Relaxed structures: P63/mcm Zr5Si3(0001) on P63mc CdS(10-10)

1 cell of Zr5Si3(0001) on 2 of CdS(10-10), with [2-1-10] along [1-21-3]; the film is strained by +3.9% and −2.2% in the plane and −0.4% along its normal. The learned potential PET-MAD placed the film on the substrate, for up to three pairs of terminations. DFT then relaxed up to 6 Å on each side of the interface, with the rest of the substrate held and the rest of the film rigid, and the same atoms of each slab alone.

The interface (24 Cd, 24 S, 15 Si and 25 Zr atoms), relaxed in r2SCAN+rVV10:
88
Lattice="4.1492 6.7608 0 -4.1492 6.7608 0 0 0 46.08" pbc="T T F"
S -2.075 4.019 6.53
S 2.075 4.019 6.53
Cd -2.071 6.305 7.281
Cd 2.078 6.305 7.281
Cd 0 3.365 7.77
Cd 0 10.125 7.77
S 0.002 0.775 7.918
S 0.002 7.536 7.918
S 0 4.176 10.235
S 0 10.937 10.235
Cd 0 6.713 10.338
Cd 0 13.474 10.338
Cd -2.075 3.383 11.462
Cd 2.075 3.383 11.462
S -2.075 7.603 11.462
S 2.075 7.603 11.462
S -2.075 4.223 13.857
S 2.075 4.223 13.857
Cd -2.075 6.763 13.857
Cd 2.075 6.763 13.857
S 0 0.842 15.055
Cd 0 3.383 15.055
S 0 7.603 15.055
Cd 0 10.144 15.055
Cd 0 0.003 17.451
S 0 4.223 17.451
Cd 0 6.764 17.451
S 0 10.984 17.451
Cd -2.075 3.383 18.648
Cd 2.075 3.383 18.648
S -2.075 7.603 18.648
S 2.075 7.603 18.648
S -2.075 4.223 21.044
S 2.075 4.223 21.044
Cd -2.075 6.763 21.044
Cd 2.075 6.763 21.044
S 0.029 0.832 22.24
Cd -0.001 3.382 22.189
S -0.007 7.614 22.203
Cd -0.006 10.145 22.255
Cd -3.72 6.862 24.611
Cd 0.801 7.249 24.599
S -0.082 3.923 24.651
S 0.11 10.979 24.677
Cd 2.171 5.162 25.728
Cd 2.307 9.248 25.685
S -1.488 7.335 25.982
Zr -0.479 5.05 26.886
Zr -0.362 9.582 26.902
S 3.755 7.31 27.081
Si 1.266 3.257 28.523
Zr -2.417 7.328 28.511
Si 1.269 11.393 28.534
Si 0.517 7.321 28.583
Zr 2.725 5.625 28.653
Zr 2.72 9.017 28.653
Zr -0.413 5.046 29.88
Zr -0.414 9.601 29.872
Zr 0.61 2.26 31.3
Si 2.107 4.677 31.306
Si -1.348 7.325 31.251
Zr 1.573 7.323 31.31
Si 2.105 9.973 31.301
Zr 0.615 12.387 31.3
Zr -0.409 5.058 32.684
Zr -0.409 9.593 32.683
Si 1.217 3.199 34.066
Zr 2.703 5.637 34.065
Zr -2.398 7.326 34.065
Si 0.537 7.325 34.066
Zr 2.699 9.013 34.066
Si 1.215 11.45 34.065
Zr -0.415 5.062 35.465
Zr -0.414 9.59 35.466
Zr 0.604 2.253 36.781
Zr 1.556 7.327 36.799
Zr 0.602 12.4 36.78
Si 2.104 4.669 36.872
Si -1.371 7.325 36.852
Si 2.104 9.982 36.874
Zr -0.414 5.116 38.387
Zr -0.414 9.535 38.385
Si 1.198 3.192 39.435
Zr 2.744 5.647 39.446
Zr 2.747 9.007 39.447
Si 1.195 11.461 39.435
Zr -2.451 7.326 39.476
Si 0.652 7.327 39.56

The strained slab of P63/mcm Zr5Si3(0001) alone (15 Si and 25 Zr atoms), relaxed in r2SCAN+rVV10:
40
Lattice="4.1492 6.7608 0 -4.1492 6.7608 0 0 0 25.6" pbc="T T F"
Zr -0.46 5.137 6.581
Zr -0.463 9.549 6.581
Si 1.23 3.255 7.796
Si 1.23 11.429 7.793
Si 0.497 7.343 7.889
Zr 2.713 5.635 8.15
Zr -2.378 7.342 8.071
Zr 2.714 9.049 8.152
Zr -0.415 5.042 9.32
Zr -0.414 9.643 9.32
Zr 0.62 2.273 10.72
Si -1.349 7.343 10.711
Zr 1.543 7.342 10.745
Zr 0.62 12.412 10.719
Si 2.119 4.714 10.76
Si 2.119 9.971 10.761
Zr -0.407 5.075 12.112
Zr -0.407 9.61 12.111
Si 1.219 3.216 13.493
Zr 2.705 5.654 13.493
Zr -2.396 7.343 13.493
Si 0.539 7.343 13.493
Zr 2.701 9.03 13.494
Si 1.217 11.468 13.493
Zr -0.413 5.079 14.893
Zr -0.412 9.607 14.893
Zr 0.606 2.27 16.209
Zr 1.558 7.344 16.227
Zr 0.604 12.417 16.208
Si 2.106 4.686 16.3
Si -1.369 7.343 16.279
Si 2.106 10 16.302
Zr -0.412 5.133 17.815
Zr -0.412 9.553 17.813
Si 1.2 3.209 18.863
Zr 2.746 5.664 18.874
Zr -2.449 7.343 18.903
Zr 2.749 9.024 18.874
Si 1.198 11.478 18.863
Si 0.654 7.344 18.988

The interface (24 Cd, 24 S, 15 Si and 25 Zr atoms), relaxed in r2SCAN+rVV10:
88
Lattice="4.1492 6.7608 0 -4.1492 6.7608 0 0 0 48" pbc="T T F"
S -2.075 4.019 6.916
S 2.075 4.019 6.916
Cd -2.071 6.305 7.667
Cd 2.078 6.305 7.667
Cd 0 3.365 8.156
Cd 0 10.125 8.156
S 0.002 0.775 8.304
S 0.002 7.536 8.304
S 0 4.176 10.621
S 0 10.937 10.621
Cd 0 6.713 10.724
Cd 0 13.474 10.724
Cd -2.075 3.383 11.848
Cd 2.075 3.383 11.848
S -2.075 7.603 11.848
S 2.075 7.603 11.848
S -2.075 4.223 14.243
S 2.075 4.223 14.243
Cd -2.075 6.763 14.243
Cd 2.075 6.763 14.243
S 0 0.842 15.441
Cd 0 3.383 15.441
S 0 7.603 15.441
Cd 0 10.144 15.441
Cd 0 0.003 17.837
S 0 4.223 17.837
Cd 0 6.764 17.837
S 0 10.984 17.837
Cd -2.075 3.383 19.034
Cd 2.075 3.383 19.034
S -2.075 7.603 19.034
S 2.075 7.603 19.034
S -2.075 4.223 21.43
S 2.075 4.223 21.43
Cd -2.075 6.763 21.43
Cd 2.075 6.763 21.43
S 0.009 0.778 22.63
Cd -0.013 3.288 22.553
S 0.006 7.634 22.65
Cd 0.001 10.18 22.616
S -0.186 4.151 24.93
Cd 0.198 6.638 24.941
S 0.205 11.11 24.987
Cd -3.3 7.186 25.096
Cd 1.762 2.912 26.103
S 2.449 7.262 26.158
Cd -1.951 3.226 26.502
Zr -0.54 11.893 27.207
S -0.564 7.26 27.325
Zr 1.636 7.39 28.678
Si 1.208 4.711 28.822
Zr -1.569 5.68 28.948
Si -3.763 7.35 28.874
Zr -1.514 9.055 28.892
Si 1.064 10.096 28.902
Zr -0.486 2.915 29.957
Zr -0.549 11.891 30.158
Si 1.98 3.29 31.542
Zr 0.496 5.721 31.542
Zr -2.699 7.406 31.542
Si 2.709 7.42 31.461
Zr 0.508 9.107 31.54
Si -2.148 4.757 31.567
Zr -0.53 2.916 32.898
Zr -0.541 11.906 32.942
Si 1.097 4.772 34.316
Zr -1.564 5.719 34.316
Si -3.73 7.407 34.316
Zr 1.633 7.408 34.316
Zr -1.568 9.095 34.317
Si 1.098 10.041 34.316
Zr -0.526 2.914 35.699
Zr -0.527 11.901 35.7
Si 1.975 3.279 37.094
Si -2.135 4.746 37.108
Zr 0.507 5.715 37.082
Zr -2.719 7.401 37.075
Si 2.675 7.433 37.089
Zr 0.497 9.092 37.059
Zr -0.527 11.915 38.414
Zr -0.525 2.889 38.656
Zr -1.526 5.719 39.676
Zr 1.625 7.397 39.706
Zr -1.515 9.05 39.654
Si 1.198 4.74 39.813
Si 1.061 10.093 39.792
Si -3.727 7.338 39.904
Zr -0.548 11.857 41.138

The strained slab of P63/mcm Zr5Si3(0001) alone (15 Si and 25 Zr atoms), relaxed in r2SCAN+rVV10:
40
Lattice="4.1492 6.7608 0 -4.1492 6.7608 0 0 0 26.88" pbc="T T F"
Zr -0.547 11.876 6.597
Si -3.744 7.359 7.824
Si 1.136 4.8 7.851
Si 1.041 10.055 7.889
Zr 1.696 7.42 8.037
Zr -1.556 5.719 8.111
Zr -1.545 9.062 8.112
Zr -0.541 2.931 9.071
Zr -0.561 11.885 9.298
Si 1.956 3.281 10.692
Si -2.158 4.756 10.673
Zr 0.481 5.727 10.662
Zr -2.764 7.409 10.656
Si 2.672 7.443 10.665
Zr 0.484 9.1 10.683
Zr -0.531 2.934 12.042
Zr -0.543 11.906 12.051
Si 1.092 4.783 13.441
Zr -1.57 5.73 13.442
Si -3.736 7.419 13.442
Zr 1.628 7.419 13.442
Zr -1.574 9.106 13.442
Si 1.093 10.053 13.442
Zr -0.531 2.925 14.825
Zr -0.532 11.912 14.826
Si 1.969 3.29 16.22
Si -2.14 4.758 16.234
Zr 0.502 5.726 16.207
Zr -2.724 7.412 16.2
Si 2.67 7.444 16.215
Zr 0.491 9.103 16.184
Zr -0.533 11.926 17.54
Zr -0.53 2.9 17.781
Zr -1.531 5.73 18.802
Zr 1.62 7.409 18.831
Zr -1.52 9.061 18.78
Si 1.192 4.751 18.938
Si 1.056 10.104 18.918
Si -3.732 7.349 19.029
Zr -0.553 11.868 20.263

The interface (24 Cd, 24 S, 15 Si and 25 Zr atoms), relaxed in r2SCAN+rVV10:
88
Lattice="4.1492 6.7608 0 -4.1492 6.7608 0 0 0 48" pbc="T T F"
S -2.075 4.019 7.141
S 2.075 4.019 7.141
Cd -2.071 6.305 7.893
Cd 2.078 6.305 7.893
Cd 0 3.365 8.382
Cd 0 10.125 8.382
S 0.002 0.775 8.53
S 0.002 7.536 8.53
S 0 4.176 10.847
S 0 10.937 10.847
Cd 0 6.713 10.949
Cd 0 13.474 10.949
Cd -2.075 3.383 12.073
Cd 2.075 3.383 12.073
S -2.075 7.603 12.073
S 2.075 7.603 12.073
S -2.075 4.223 14.469
S 2.075 4.223 14.469
Cd -2.075 6.763 14.469
Cd 2.075 6.763 14.469
S 0 0.842 15.667
Cd 0 3.383 15.667
S 0 7.603 15.667
Cd 0 10.144 15.667
Cd 0 0.003 18.062
S 0 4.223 18.062
Cd 0 6.764 18.062
S 0 10.984 18.062
Cd -2.075 3.383 19.26
Cd 2.075 3.383 19.26
S -2.075 7.603 19.26
S 2.075 7.603 19.26
S -2.075 4.223 21.656
S 2.075 4.223 21.656
Cd -2.075 6.763 21.656
Cd 2.075 6.763 21.656
Cd 0.002 3.313 22.766
S -0.039 7.674 22.773
S 0.013 0.791 22.872
Cd -0.005 10.243 22.95
Cd -0.231 6.404 24.914
S 0.093 3.936 25.2
Cd 0.08 0.188 25.343
S 0.207 11.155 25.301
S 1.793 7.493 25.993
Cd -1.979 3.237 26.685
Cd 2.222 4.45 26.752
S -1.871 7.317 26.784
Zr 0.572 7.274 28.319
Zr -2.744 5.587 28.613
Si -0.11 4.651 28.664
Si 3.422 7.239 28.745
Zr -2.72 8.894 28.692
Si -0.082 9.878 28.767
Zr -1.694 2.762 29.731
Zr 2.409 4.978 29.732
Si 1.558 7.248 31.197
Si 0.795 11.332 31.239
Si 0.806 3.144 31.301
Zr -0.686 5.561 31.292
Zr -0.683 8.919 31.336
Zr -3.823 7.239 31.354
Zr -1.697 2.766 32.657
Zr 2.464 4.968 32.655
Si -0.066 4.613 34.068
Zr -2.728 5.561 34.068
Zr 0.47 7.249 34.068
Si 3.405 7.249 34.068
Zr -2.732 8.937 34.069
Si -0.065 9.883 34.069
Zr -1.689 2.756 35.451
Zr 2.459 4.982 35.452
Zr 0.282 0.489 36.83
Si 0.835 3.125 36.83
Zr -0.653 5.561 36.836
Si 1.518 7.249 36.833
Zr -0.65 8.938 36.838
Si 0.835 11.374 36.829
Zr -1.687 2.757 38.225
Zr 2.462 4.983 38.227
Zr -2.697 5.573 39.43
Zr -2.698 8.931 39.43
Zr 0.467 7.251 39.463
Si -0.028 4.563 39.654
Si 3.364 7.251 39.686
Si -0.028 9.939 39.655
Zr 2.436 4.98 40.947
Zr 2.439 9.525 40.946

The strained slab of P63/mcm Zr5Si3(0001) alone (15 Si and 25 Zr atoms), relaxed in r2SCAN+rVV10:
40
Lattice="4.1492 6.7608 0 -4.1492 6.7608 0 0 0 25.6" pbc="T T F"
Si 3.44 7.241 6.526
Si -0.179 4.638 6.688
Zr -2.795 5.519 6.73
Zr 0.415 7.241 6.693
Zr -2.795 8.963 6.73
Si -0.179 9.844 6.688
Zr 2.372 5.031 7.76
Zr 2.372 9.451 7.76
Zr 0.214 0.48 9.349
Si 0.739 3.15 9.307
Si 1.437 7.241 9.331
Si 0.739 11.333 9.306
Zr -0.765 5.563 9.383
Zr -0.765 8.919 9.384
Zr 2.403 4.966 10.707
Zr 2.402 9.516 10.707
Si -0.123 4.606 12.107
Zr -2.784 5.553 12.108
Zr 0.413 7.242 12.108
Si 3.348 7.242 12.108
Zr -2.788 8.929 12.108
Si -0.121 9.876 12.108
Zr 2.402 4.974 13.492
Zr 2.404 9.509 13.491
Zr 0.226 0.481 14.87
Si 0.778 3.118 14.869
Zr -0.71 5.553 14.876
Si 1.462 7.241 14.872
Zr -0.707 8.931 14.877
Si 0.779 11.366 14.869
Zr 2.405 4.976 16.266
Zr 2.406 9.51 16.265
Zr -2.754 5.565 17.47
Zr 0.41 7.244 17.502
Zr -2.755 8.924 17.469
Si -0.084 4.555 17.693
Si 3.307 7.244 17.726
Si -0.084 9.932 17.695
Zr 2.38 4.973 18.986
Zr 2.383 9.518 18.986
